Relaxed point defects in Ge3SiO8 (P3221)

Each is one defect in a periodic cell, named by the atoms that it adds and removes. Nearby atoms may have rearranged, and its site needn't be the most stable one. Unless it was free, the lattice is the bulk crystal's, which may come from another functional.

Ge in place of one O atom (Ge19O47Si6, charge +2), loosely relaxed in r2SCAN:
72
Lattice="9.9436 0 0 4.9718 8.6114 0 0 0 11.2007" pbc="T T T"
Ge 8.648 6.265 0.149
O 4.596 1.512 0.439
O 12.025 5.995 0.448
O 9.523 1.74 0.665
O 6.994 6.102 0.687
O 1.986 2.442 1.125
O 6.996 2.741 1.31
O 4.602 6.805 1.397
O 9.556 6.975 1.48
Ge 3.629 2.313 1.656
Ge 11.261 6.747 1.838
Si 6.134 6.696 1.921
Ge 8.631 2.536 1.952
O 4.238 3.928 2.04
O 6.667 8.137 2.425
O 11.931 8.287 2.355
O 9.07 4.117 2.639
O 3.669 1.521 3.236
O 6.188 5.646 3.205
O 11.466 5.652 3.218
O 8.519 1.495 3.394
Ge 5.002 4.391 3.52
Si 7.736 0.104 3.709
Ge 2.615 0.202 3.757
Ge 10.165 4.718 3.946
O 13.698 7.57 4.28
O 8.766 7.669 4.349
O 6.044 3.117 4.385
O 10.938 3.282 4.592
O 6.625 0.343 4.917
O 3.966 4.733 4.869
O 1.495 0.705 5.003
Ge 7.652 3.816 5.244
Ge 13.588 6.336 5.525
Ge 8.954 6.359 5.478
Ge 5.789 1.706 5.551
Si 10.888 2.07 5.659
O 4.202 1.469 6.137
O 9.351 1.793 6.147
O 7.258 5.836 6.079
O 11.98 6.088 6.167
O 6.917 2.613 6.715
O 4.82 6.726 6.754
O 1.759 2.517 6.996
O 9.539 6.979 7.026
Si 6.307 6.496 7.328
Ge 3.405 2.297 7.521
Ge 8.511 2.267 7.617
Ge 11.163 6.659 7.617
O 4.235 3.814 7.812
O 6.863 7.925 7.847
O 9.02 3.891 8.049
O 11.855 8.173 8.156
O 6.345 5.456 8.569
O 8.732 1.16 8.921
O 3.618 1.283 8.923
O 11.254 5.468 8.898
Ge 5.296 4.194 9.181
Ge 7.614 8.488 9.346
Ge 10.112 4.243 9.427
Si 12.8 8.514 9.443
O 6.336 2.841 9.647
O 13.787 7.297 9.824
O 11.016 2.813 9.861
O 8.746 7.269 9.906
O 1.516 0.359 10.622
O 4.36 4.623 10.602
O 6.951 0.339 10.73
O 9.198 4.66 10.872
Si 10.988 1.827 11.157
Ge 6.244 1.892 11.153
Ge 3.767 6.173 11.182

Ge in place of one O atom (Ge19O47Si6, charge +4), loosely relaxed in r2SCAN:
72
Lattice="9.9436 0 0 4.9718 8.6114 0 0 0 11.2007" pbc="T T T"
Ge 8.683 6.027 0.027
O 4.152 2.009 0.187
O 6.99 5.891 0.513
O 11.941 6.007 0.6
Ge 0.482 0.664 0.985
O 1.931 2.263 0.98
O 4.707 7.017 1.157
O 9.38 6.892 1.388
O 6.405 2.684 1.462
Si 6.151 6.514 1.739
Ge 3.448 2.401 1.906
Ge 11.012 6.604 1.97
O 6.682 8.05 2.215
O 3.95 3.976 2.409
O 8.776 3.934 2.621
O 11.577 8.141 2.569
Ge 7.569 2.693 2.769
O 6.137 5.577 3.049
O 3.778 1.185 3.096
O 8.41 1.219 3.207
O 11.174 5.409 3.247
Ge 5.07 4.368 3.721
Ge 7.694 8.503 3.692
Si 12.566 8.516 3.789
Ge 10.051 4.228 3.861
O 6.258 2.996 4.124
O 11.019 2.794 4.191
O 8.71 7.188 4.203
O 13.569 7.307 4.176
O 1.64 0.396 4.963
O 6.771 0.379 5.109
O 4.2 4.691 5.179
O 9.17 4.642 5.328
Si 1.069 1.824 5.515
Ge 13.457 6.28 5.614
Ge 6.188 1.897 5.71
Ge 8.551 6.241 5.708
O 9.514 1.642 6.112
O 6.839 6.083 6.077
O 11.802 6.089 6.134
O 4.531 1.617 6.189
O 1.952 2.453 6.733
O 7.079 2.789 6.903
O 4.468 6.963 6.914
O 9.348 7.029 7.08
Si 6.006 6.717 7.314
Ge 3.531 2.374 7.431
Ge 8.716 2.401 7.492
Ge 11.035 6.775 7.573
O 6.675 8.148 7.781
O 4.126 3.933 7.917
O 9.464 3.889 8.031
O 11.659 8.344 8.092
O 6.146 5.811 8.668
O 8.623 1.352 8.904
O 3.468 1.342 9.006
O 11.342 5.746 8.974
Ge 5.197 4.457 9.214
Ge 7.699 8.246 9.164
Si 7.646 0.139 9.343
Ge 10.474 4.284 9.411
O 1.806 3.098 9.718
O 6.277 3.16 9.723
O 8.802 7.07 9.78
O 13.598 7.567 9.879
Si 2.584 1.979 10.55
O 1.885 0.433 10.595
O 4.22 4.805 10.637
O 6.727 0.556 10.662
O 9.439 4.492 10.839
Ge 6.001 2.081 11.057
Ge 13.502 6.35 11.128

Ge in place of one O atom (Ge19O47Si6, charge -2), loosely relaxed in r2SCAN:
72
Lattice="9.9436 0 0 4.9718 8.6114 0 0 0 11.2007" pbc="T T T"
Si 1.137 1.849 0.013
Ge 8.593 6.21 0.148
O 4.539 1.751 0.412
O 9.541 1.588 0.454
O 11.906 6.142 0.485
O 6.914 6.056 0.633
O 1.951 2.395 1.299
O 7.061 2.714 1.309
O 4.561 6.965 1.309
O 9.444 6.874 1.542
Ge 3.609 2.283 1.818
Ge 8.715 2.355 1.819
Si 6.052 6.672 1.873
Ge 11.126 6.587 2.007
O 9.63 3.781 2.203
O 4.038 3.92 2.296
O 6.701 8.04 2.436
O 11.789 8.152 2.46
O 3.859 1.122 3.103
O 6.054 5.626 3.115
O 8.65 1.237 3.189
O 11.431 5.447 3.304
Si 7.725 0.019 3.719
Ge 5.054 4.31 3.687
Ge 7.789 8.479 3.767
Ge 10.308 4.132 3.874
O 5.881 2.814 4.062
O 11.366 2.724 4.288
O 13.643 7.421 4.26
O 8.864 7.246 4.365
O 6.764 0.395 4.968
O 1.836 0.35 5.131
Ge 8.299 4.01 5.085
O 4.156 4.775 5.127
Ge 5.962 1.844 5.546
Si 1.173 1.752 5.583
Ge 13.473 6.341 5.642
Ge 8.534 6.198 5.819
O 4.294 1.54 6.008
O 9.629 1.39 6.088
O 11.826 6.054 6.183
O 6.789 6.462 6.199
O 1.885 2.44 6.903
O 6.712 2.382 7.031
O 4.395 6.973 7.04
Ge 8.592 2.548 7.1
O 9.37 7.08 7.18
Ge 3.544 2.283 7.42
Si 5.953 6.868 7.489
Ge 11.027 6.708 7.633
O 4.112 3.885 7.886
O 9.237 3.986 8.047
O 6.53 8.247 8.119
O 11.779 8.221 8.073
O 8.646 1.426 8.601
O 6.104 5.766 8.684
O 3.784 1.258 8.837
O 11.293 5.596 8.99
Si 7.802 0.21 9.21
Ge 5.141 4.41 9.217
Ge 10.218 4.252 9.446
Ge 7.704 8.57 9.379
O 6.287 3.225 9.791
O 13.721 7.615 9.817
O 8.749 7.274 9.944
O 11.223 2.907 9.988
O 6.881 0.595 10.514
O 4.134 4.864 10.584
O 1.77 0.43 10.767
O 9.186 4.646 10.839
Ge 6.192 2.076 11.115
Ge 13.54 6.451 11.123

Ge in place of one O atom (Ge19O47Si6, charge -4), loosely relaxed in r2SCAN:
72
Lattice="9.9436 0 0 4.9718 8.6114 0 0 0 11.2007" pbc="T T T"
Ge 8.404 6.298 0.04
Ge 3.965 6.226 0.177
O 4.413 1.653 0.411
O 9.526 1.648 0.486
O 12.106 6.093 0.522
Ge 6.291 5.304 0.896
O 1.901 2.527 1.196
O 6.944 2.294 1.312
O 9.462 6.968 1.363
O 14.193 7.517 1.683
Ge 3.578 2.486 1.762
Ge 11.128 6.682 1.822
Ge 8.589 2.166 1.883
O 4.033 4.077 2.236
Si 5.708 7.148 2.296
O 9.126 3.773 2.382
O 6.629 8.526 2.394
O 11.589 8.22 2.56
O 3.791 1.444 3.202
O 11.223 5.54 3.209
O 8.636 1.158 3.32
Ge 5.593 4.525 3.395
Ge 10.153 4.269 3.716
Ge 2.739 0.152 3.753
O 5.825 6.492 3.8
Si 12.594 8.564 3.776
O 6.48 3.053 4.186
O 11.068 2.89 4.308
O 13.439 7.331 4.307
O 8.736 7.418 4.261
O 4.386 4.547 4.878
O 6.75 0.39 5.078
O 9.182 4.741 5.114
O 1.766 0.55 5.186
Ge 6.114 1.98 5.496
Ge 3.812 6.071 5.464
Si 11.024 1.946 5.63
Ge 8.655 6.333 5.643
O 4.444 1.577 5.965
O 12.112 5.769 6.117
O 9.523 1.713 6.185
O 7.113 6.021 6.384
O 1.926 2.615 6.846
O 4.667 6.822 6.837
O 9.667 7.009 6.916
O 6.903 2.507 7.009
Ge 3.612 2.37 7.295
Ge 11.294 6.572 7.44
Ge 8.555 2.322 7.54
Si 6.123 6.641 7.509
O 4.372 3.893 7.658
O 9.15 3.901 8.044
O 6.662 8.099 7.994
O 12.021 8.06 8.006
O 3.723 1.35 8.73
O 11.343 5.476 8.804
O 6.114 5.646 8.788
O 8.692 1.215 8.896
Ge 5.065 4.287 9.266
Ge 7.744 8.595 9.311
Ge 10.225 4.282 9.415
Si 12.807 8.51 9.369
O 6.197 2.963 9.69
O 11.086 2.803 9.831
O 8.873 7.347 9.763
O 13.797 7.411 9.945
O 3.707 4.566 10.287
O 6.715 0.33 10.479
O 1.737 0.451 10.665
O 9.363 4.78 10.827
Ge 6.068 1.855 11.056
Si 1.103 1.861 11.157

Ge in place of one O atom (Ge19O47Si6, charge +3, atomic moments summing to 0.7 μB), loosely relaxed in r2SCAN:
72
Lattice="9.9436 0 0 4.9718 8.6114 0 0 0 11.2007" pbc="T T T"
Ge 8.686 6.024 0.056
O 4.131 2.001 0.172
O 6.994 5.905 0.547
O 11.944 6.011 0.596
Ge 0.462 0.711 1.019
O 1.918 2.256 0.987
O 4.698 7.014 1.163
O 6.416 2.675 1.44
O 9.404 6.899 1.401
Si 6.141 6.536 1.763
Ge 3.462 2.424 1.898
Ge 11.042 6.622 1.982
O 6.67 8.079 2.223
O 3.931 4.022 2.382
O 8.891 3.939 2.54
O 11.614 8.166 2.556
Ge 7.613 2.731 2.76
O 3.776 1.208 3.107
O 6.119 5.626 3.087
O 8.47 1.224 3.194
O 11.222 5.453 3.282
Ge 5.064 4.363 3.72
Ge 7.693 8.526 3.698
Ge 10.087 4.245 3.837
Si 12.602 8.547 3.783
O 6.241 2.997 4.147
O 11.045 2.81 4.204
O 8.702 7.2 4.204
O 13.585 7.321 4.174
O 1.635 0.403 4.976
O 6.796 0.38 5.107
O 4.168 4.696 5.176
O 9.171 4.643 5.296
Si 1.067 1.836 5.521
Ge 13.443 6.283 5.601
Ge 6.16 1.897 5.7
Ge 8.546 6.235 5.697
O 9.513 1.645 6.113
O 6.835 6.077 6.078
O 11.787 6.089 6.128
O 4.523 1.529 6.241
O 1.943 2.464 6.742
O 7.058 2.757 6.931
O 4.458 6.96 6.909
O 9.333 7.009 7.085
Si 5.995 6.711 7.31
Ge 3.526 2.348 7.436
Ge 8.698 2.388 7.493
Ge 11.025 6.77 7.567
O 6.663 8.14 7.782
O 4.106 3.924 7.909
O 9.451 3.878 8.032
O 11.675 8.328 8.075
O 6.134 5.803 8.663
O 8.645 1.324 8.9
O 3.444 1.327 9.019
O 11.325 5.744 8.973
Ge 5.194 4.435 9.198
Ge 7.676 8.233 9.179
Si 7.655 0.117 9.333
Ge 10.46 4.279 9.411
O 1.793 3.096 9.725
O 6.273 3.132 9.684
O 8.787 7.062 9.8
O 13.602 7.54 9.865
O 1.851 0.428 10.599
O 6.72 0.528 10.631
Si 2.566 1.966 10.554
O 4.227 4.793 10.628
O 9.428 4.488 10.841
Ge 6.004 2.065 11.043
Ge 13.514 6.337 11.13

Ge in place of one O atom (Ge19O47Si6, charge +1, atomic moments summing to 0.8 μB), loosely relaxed in r2SCAN:
72
Lattice="9.9436 0 0 4.9718 8.6114 0 0 0 11.2007" pbc="T T T"
Ge 3.748 6.2 0.018
Ge 8.627 6.213 0.141
O 4.524 1.533 0.433
O 9.502 1.653 0.513
O 12.013 5.988 0.479
O 6.98 6.043 0.704
O 1.934 2.444 1.135
O 6.97 2.686 1.307
O 4.611 6.807 1.427
O 9.54 6.928 1.46
Ge 3.572 2.307 1.688
Ge 8.644 2.442 1.833
Si 6.143 6.663 1.944
Ge 11.223 6.667 1.901
O 4.193 3.916 2.089
O 9.284 4 2.3
O 6.722 8.085 2.441
O 11.886 8.228 2.371
O 3.661 1.475 3.237
O 6.162 5.617 3.226
O 8.581 1.412 3.279
O 11.436 5.572 3.26
Ge 4.957 4.382 3.576
Si 7.735 0.093 3.682
Ge 2.686 0.108 3.793
Ge 10.109 4.503 3.847
O 13.679 7.549 4.276
O 11.024 3.077 4.439
O 6.051 3.191 4.42
O 8.851 7.588 4.36
O 6.667 0.404 4.9
O 3.911 4.757 4.916
O 1.563 0.557 5.063
Ge 7.654 4.111 5.359
Ge 5.89 1.787 5.569
Si 10.931 1.968 5.606
Ge 13.496 6.359 5.554
Ge 9.086 6.406 5.662
O 4.267 1.536 6.084
O 9.393 1.708 6.108
O 7.15 5.947 6.111
O 11.879 6.183 6.197
O 6.931 2.601 6.823
O 4.691 6.758 6.823
O 1.78 2.48 6.944
O 9.521 7.302 7.182
Si 6.197 6.546 7.357
Ge 3.429 2.289 7.472
Ge 8.568 2.25 7.559
Ge 11.128 6.792 7.683
O 4.178 3.835 7.832
O 6.755 7.966 7.893
O 9.104 3.881 7.969
O 11.974 8.242 8.162
O 6.28 5.492 8.591
O 3.663 1.258 8.864
O 11.245 5.542 8.914
O 8.79 1.235 8.952
Ge 5.244 4.217 9.193
Ge 7.647 8.486 9.322
Ge 10.14 4.256 9.377
Si 12.862 8.589 9.478
O 6.277 2.871 9.669
O 11.086 2.857 9.841
O 8.737 7.251 9.918
O 13.82 7.364 9.9
O 1.586 0.382 10.611
O 4.313 4.649 10.617
O 6.929 0.372 10.715
O 9.131 4.627 10.768
Si 11.001 1.833 11.111
Ge 6.175 1.897 11.15

Ge in place of one O atom (Ge19O47Si6, charge +5, atomic moments summing to 0.8 μB), loosely relaxed in r2SCAN:
72
Lattice="9.9436 0 0 4.9718 8.6114 0 0 0 11.2007" pbc="T T T"
Ge 8.718 6.02 0.038
O 4.093 2.045 0.193
O 7.02 5.874 0.512
O 11.998 6.029 0.64
Ge 0.802 0.471 0.994
O 1.868 2.111 1.027
O 4.824 7.178 1.059
O 9.402 6.905 1.385
O 6.354 2.672 1.475
Si 6.19 6.481 1.735
Ge 3.429 2.379 1.933
Ge 11.025 6.611 1.993
O 6.767 8.03 2.216
O 3.896 3.97 2.411
O 8.741 3.949 2.621
O 11.588 8.148 2.58
Ge 7.552 2.687 2.763
O 6.062 5.575 3.039
O 3.821 1.172 3.11
O 8.415 1.227 3.197
O 11.17 5.384 3.235
Ge 5.029 4.339 3.733
Ge 10.032 4.217 3.848
Ge 7.753 8.514 3.767
Si 12.583 8.523 3.793
O 6.238 2.991 4.118
O 11.003 2.783 4.186
O 8.711 7.146 4.207
O 13.587 7.311 4.174
O 1.645 0.397 4.979
O 6.77 0.381 5.108
O 4.176 4.684 5.192
O 9.174 4.618 5.334
Si 10.996 1.831 5.52
Ge 13.439 6.282 5.608
Ge 6.189 1.897 5.716
Ge 8.547 6.207 5.726
O 9.505 1.626 6.122
O 6.827 6.082 6.065
O 11.78 6.1 6.118
O 4.523 1.624 6.185
O 1.934 2.457 6.744
O 7.073 2.818 6.89
O 4.446 6.953 6.917
O 9.328 7.025 7.094
Si 5.986 6.71 7.297
Ge 3.526 2.402 7.407
Ge 8.707 2.421 7.483
Ge 11.03 6.784 7.563
O 6.654 8.148 7.764
O 9.487 3.898 8.012
O 4.078 3.952 7.968
O 11.634 8.366 8.065
O 6.155 5.819 8.658
O 8.573 1.403 8.912
O 3.43 1.33 8.998
O 11.348 5.756 8.967
Ge 7.736 8.205 9.094
Ge 5.193 4.485 9.228
Si 7.605 0.176 9.32
Ge 10.477 4.294 9.4
O 6.238 3.155 9.72
O 11.739 3.118 9.801
O 8.83 7.084 9.799
O 13.586 7.621 9.844
Si 2.597 1.952 10.502
O 1.862 0.387 10.585
O 6.662 0.55 10.64
O 4.28 4.884 10.684
O 9.456 4.489 10.836
Ge 5.987 2.088 11.064
Ge 13.504 6.424 11.095

Ge in place of one O atom (Ge19O47Si6, charge -1, atomic moments summing to 0.6 μB), loosely relaxed in r2SCAN:
72
Lattice="9.9436 0 0 4.9718 8.6114 0 0 0 11.2007" pbc="T T T"
Ge 8.582 6.208 0.115
O 4.514 1.755 0.387
O 9.538 1.579 0.454
O 11.919 6.08 0.482
O 6.912 6.067 0.634
O 1.939 2.448 1.269
O 7.029 2.681 1.314
O 4.564 6.92 1.364
O 9.45 6.859 1.505
Ge 3.6 2.327 1.783
Ge 8.69 2.338 1.802
Si 6.08 6.681 1.893
Ge 11.13 6.598 1.973
O 9.542 3.805 2.188
O 4.082 3.94 2.293
O 6.705 8.076 2.421
O 11.784 8.161 2.442
O 3.846 1.216 3.119
O 6.122 5.641 3.147
O 8.653 1.246 3.192
O 11.436 5.458 3.271
Si 7.725 0.02 3.7
Ge 5.065 4.355 3.693
Ge 7.77 8.558 3.747
Ge 10.296 4.171 3.806
O 6.064 2.984 4.164
O 11.34 2.778 4.284
O 8.85 7.328 4.346
O 13.637 7.428 4.259
O 6.765 0.415 4.949
O 1.805 0.403 5.12
O 4.131 4.785 5.118
Ge 8.446 4.053 5.226
Ge 6.002 1.87 5.539
Si 1.175 1.814 5.581
Ge 13.456 6.351 5.641
Ge 8.505 6.296 5.787
O 4.332 1.611 5.994
O 9.612 1.466 6.101
O 11.794 6.084 6.153
O 6.755 6.471 6.172
O 1.894 2.48 6.895
O 4.375 6.979 7.044
O 6.783 2.328 7.052
O 9.345 7.114 7.172
Ge 8.577 2.35 7.274
Ge 3.552 2.307 7.419
Si 5.936 6.861 7.487
Ge 10.998 6.713 7.611
O 4.158 3.891 7.879
O 9.201 3.874 7.985
O 6.517 8.245 8.105
O 11.771 8.191 8.12
O 8.689 1.288 8.718
O 6.12 5.752 8.674
O 3.774 1.257 8.814
O 11.229 5.547 8.925
Ge 5.185 4.382 9.226
Si 7.784 0.09 9.304
Ge 10.172 4.219 9.405
Ge 7.692 8.572 9.364
O 6.321 3.161 9.759
O 11.178 2.885 9.946
O 8.744 7.277 9.919
O 13.711 7.503 9.861
O 6.864 0.527 10.579
O 4.19 4.782 10.62
O 1.775 0.438 10.762
O 9.113 4.631 10.761
Ge 6.179 2.042 11.112
Si 1.127 1.851 11.199
Ge 13.577 6.353 11.181

Ge in place of one O atom (Ge19O47Si6, charge -3, atomic moments summing to 0.8 μB), loosely relaxed in r2SCAN:
72
Lattice="9.9436 0 0 4.9718 8.6114 0 0 0 11.2007" pbc="T T T"
Ge 8.417 6.178 0.101
Ge 3.983 6.239 0.159
O 4.43 1.663 0.406
O 9.546 1.658 0.486
O 12.142 6.078 0.538
Ge 6.294 5.325 0.882
O 1.92 2.538 1.204
O 6.961 2.343 1.294
O 9.479 6.93 1.362
O 14.205 7.469 1.641
Ge 3.591 2.463 1.762
Ge 11.149 6.676 1.828
Ge 8.607 2.206 1.867
O 4.037 4.064 2.256
Si 5.733 7.124 2.262
O 9.129 3.805 2.398
O 11.596 8.227 2.543
O 6.598 8.507 2.461
O 3.809 1.428 3.195
O 11.246 5.544 3.22
O 8.658 1.164 3.277
Ge 5.483 4.548 3.383
Ge 10.174 4.275 3.734
Ge 2.751 0.158 3.784
O 5.805 6.387 3.752
Si 12.6 8.597 3.755
O 6.437 3.143 4.097
O 11.089 2.893 4.319
O 8.722 7.399 4.266
O 13.445 7.366 4.309
O 4.333 4.564 4.868
O 6.75 0.489 5.023
O 9.19 4.741 5.126
O 1.768 0.546 5.204
Ge 6.103 2.068 5.445
Ge 3.769 6.093 5.473
Si 11.025 1.947 5.64
Ge 8.654 6.326 5.662
O 4.451 1.632 5.94
O 12.078 5.782 6.117
O 9.516 1.715 6.17
O 7.094 6.019 6.367
O 4.652 6.813 6.833
O 1.923 2.592 6.872
O 6.916 2.602 6.937
O 9.651 7.015 6.942
Ge 3.605 2.326 7.319
Ge 8.548 2.342 7.514
Si 6.112 6.634 7.5
Ge 11.281 6.576 7.46
O 4.324 3.867 7.701
O 9.171 3.904 8.036
O 6.641 8.088 8.003
O 12.029 8.058 8.008
O 3.746 1.26 8.724
O 11.341 5.498 8.837
O 6.108 5.639 8.78
O 8.67 1.235 8.877
Ge 5.067 4.288 9.267
Ge 7.714 8.549 9.333
Ge 10.249 4.258 9.406
Si 12.817 8.519 9.362
O 6.204 2.978 9.7
O 11.134 2.795 9.829
O 8.755 7.242 9.834
O 13.822 7.43 9.955
O 3.737 4.612 10.326
O 6.727 0.322 10.482
O 1.746 0.442 10.699
O 9.38 4.704 10.837
Ge 6.089 1.85 11.052
Si 1.123 1.867 11.161
